Relaxed structures from a DFT study of the aqueous equilibrium [MoOF4(H2O)] ⇌ [MoOF4(OH)]⁻ + H⁺

They can include metastable forms and fragments. Learned potentials proposed many of the starting structures.

A dissolved species (4 F, 2 H, 1 Mo and 2 O atoms, singlet), relaxed in B3LYP-D4 in a continuum of water:
9
pbc="F F F"
Mo -0.502 -0.609 0.304
F -1.7 0.824 0.279
F -0.947 -0.937 -1.482
F 1.089 -1.542 0.008
F 0.277 0.14 1.832
O 0.785 1.04 -0.725
O -1.421 -1.778 1.036
H 1.743 0.899 -0.814
H 0.677 1.963 -0.44

A dissolved species (4 F, 2 H, 1 Mo and 2 O atoms, singlet), relaxed in B3LYP-D4 in a continuum of water:
9
pbc="F F F"
Mo 0.409 0.171 -0.724
F 0.264 1.894 -0.019
F -1.395 0.275 -1.211
F 0.263 -1.69 -0.798
F 1.957 -0.061 0.299
O -0.536 -0.268 1.362
O 1.095 0.492 -2.197
H -0.869 -1.161 1.553
H -1.188 0.348 1.735

A dissolved species with 12 outer waters (4 F, 26 H, 1 Mo and 14 O atoms, singlet), relaxed in B3LYP-D4 in a continuum of water:
45
pbc="F F F"
Mo -2.476 -0.448 1.091
F -3.744 0.196 -0.122
F -2.292 -1.978 0.014
F -0.831 -0.862 1.87
F -2.366 1.282 1.839
O -1.136 0.449 -0.433
O -3.492 -1.09 2.243
H -0.152 0.49 -0.238
H -1.403 1.354 -0.824
O 1.542 -0.686 4.152
H 1.706 -1.524 3.645
H 2.158 -0.716 4.899
O -0.837 -3.232 -3.421
H -0.199 -3.515 -4.093
H -0.73 -2.252 -3.361
O 1.975 1.353 2.462
H 1.854 0.614 3.121
H 2.849 1.732 2.64
O -0.504 -0.51 -3.033
H -0.792 -0.313 -2.114
H 0.461 -0.413 -3.006
O 2.02 -2.309 0.049
H 1.238 -2.789 -0.318
H 1.812 -1.352 -0.029
O -1.468 1.897 -4.093
H -1.09 1.025 -3.832
H -0.773 2.329 -4.613
O 1.898 -2.941 2.682
H 1.975 -2.712 1.716
H 2.708 -3.429 2.893
O 1.463 0.436 -0.018
H 1.954 0.961 -0.668
H 1.716 0.797 0.873
O -1.8 2.718 -1.471
H -1.656 2.565 -2.435
H -1.084 3.33 -1.17
O -0.123 3.111 2.126
H 0.625 2.49 2.296
H -0.904 2.539 2.044
O -0.152 -3.771 -0.807
H -0.359 -3.644 -1.765
H -0.894 -3.342 -0.351
O 0.157 4.267 -0.334
H 0.114 3.853 0.567
H 1.037 4.041 -0.672

A dissolved species with 12 outer waters (4 F, 26 H, 1 Mo and 14 O atoms, singlet), relaxed in B3LYP-D4 in a continuum of water:
45
pbc="F F F"
Mo -1.207 -2.432 -0.298
F -2.522 -1.108 -0.279
F -1.23 -2.419 -2.167
F 0.475 -3.243 -0.378
F -0.866 -2.089 1.541
O 0.025 -0.609 -0.538
O -2.17 -3.766 -0.041
H 1.024 -0.673 -0.406
H -0.277 0.23 -0.053
O -0.619 3.038 -1.61
H -0.669 2.523 -0.765
H -1.018 2.459 -2.277
O 1.598 1.646 2.208
H 1.678 0.678 2.369
H 2.226 1.815 1.47
O 2.062 3.307 -2.019
H 1.079 3.202 -1.927
H 2.274 2.973 -2.903
O 1.824 -1.166 2.366
H 0.911 -1.478 2.256
H 2.197 -1.206 1.462
O 2.643 -0.753 -0.303
H 2.941 0.188 -0.25
H 2.834 -1.046 -1.227
O 2.754 -1.427 -2.961
H 3.499 -1.086 -3.479
H 1.997 -0.83 -3.174
O -4.818 -2.575 1.565
H -5.374 -3.184 2.075
H -4.259 -3.154 1.022
O 3.241 1.904 -0.033
H 4.16 2.202 0.044
H 2.842 2.43 -0.778
O -0.653 1.575 0.692
H -1.48 1.54 1.239
H 0.112 1.682 1.318
O -2.929 1.482 2.172
H -3.709 1.65 1.621
H -3.046 0.556 2.51
O -3.086 -1.074 3.131
H -3.727 -1.606 2.602
H -2.22 -1.427 2.87
O 0.504 0.19 -3.212
H 0.769 1.12 -3.149
H 0.207 -0.038 -2.305

A dissolved species (4 F, 1 H, 1 Mo and 2 O atoms, charge -1, singlet), relaxed in B3LYP-D4 in a continuum of water:
8
pbc="F F F"
Mo 0.202 -0.182 0.253
F -0.683 0.813 1.617
F 1.817 0.517 1.028
F 1.338 -0.783 -1.157
F 0.202 1.569 -0.754
O -1.375 -0.489 -0.722
O 0.161 -1.655 1.07
H -1.661 0.211 -1.337

A dissolved species (4 F, 1 H, 1 Mo and 2 O atoms, charge -1, singlet), relaxed in B3LYP-D4 in a continuum of water:
8
pbc="F F F"
Mo -0.269 0.046 0.003
F -0.477 -0.563 -1.792
F 0.531 1.679 -0.837
F -0.203 1.067 1.613
F -1.954 0.947 -0.298
O -0.913 -1.335 0.718
O 1.536 -0.486 0.106
H 1.75 -1.356 0.488
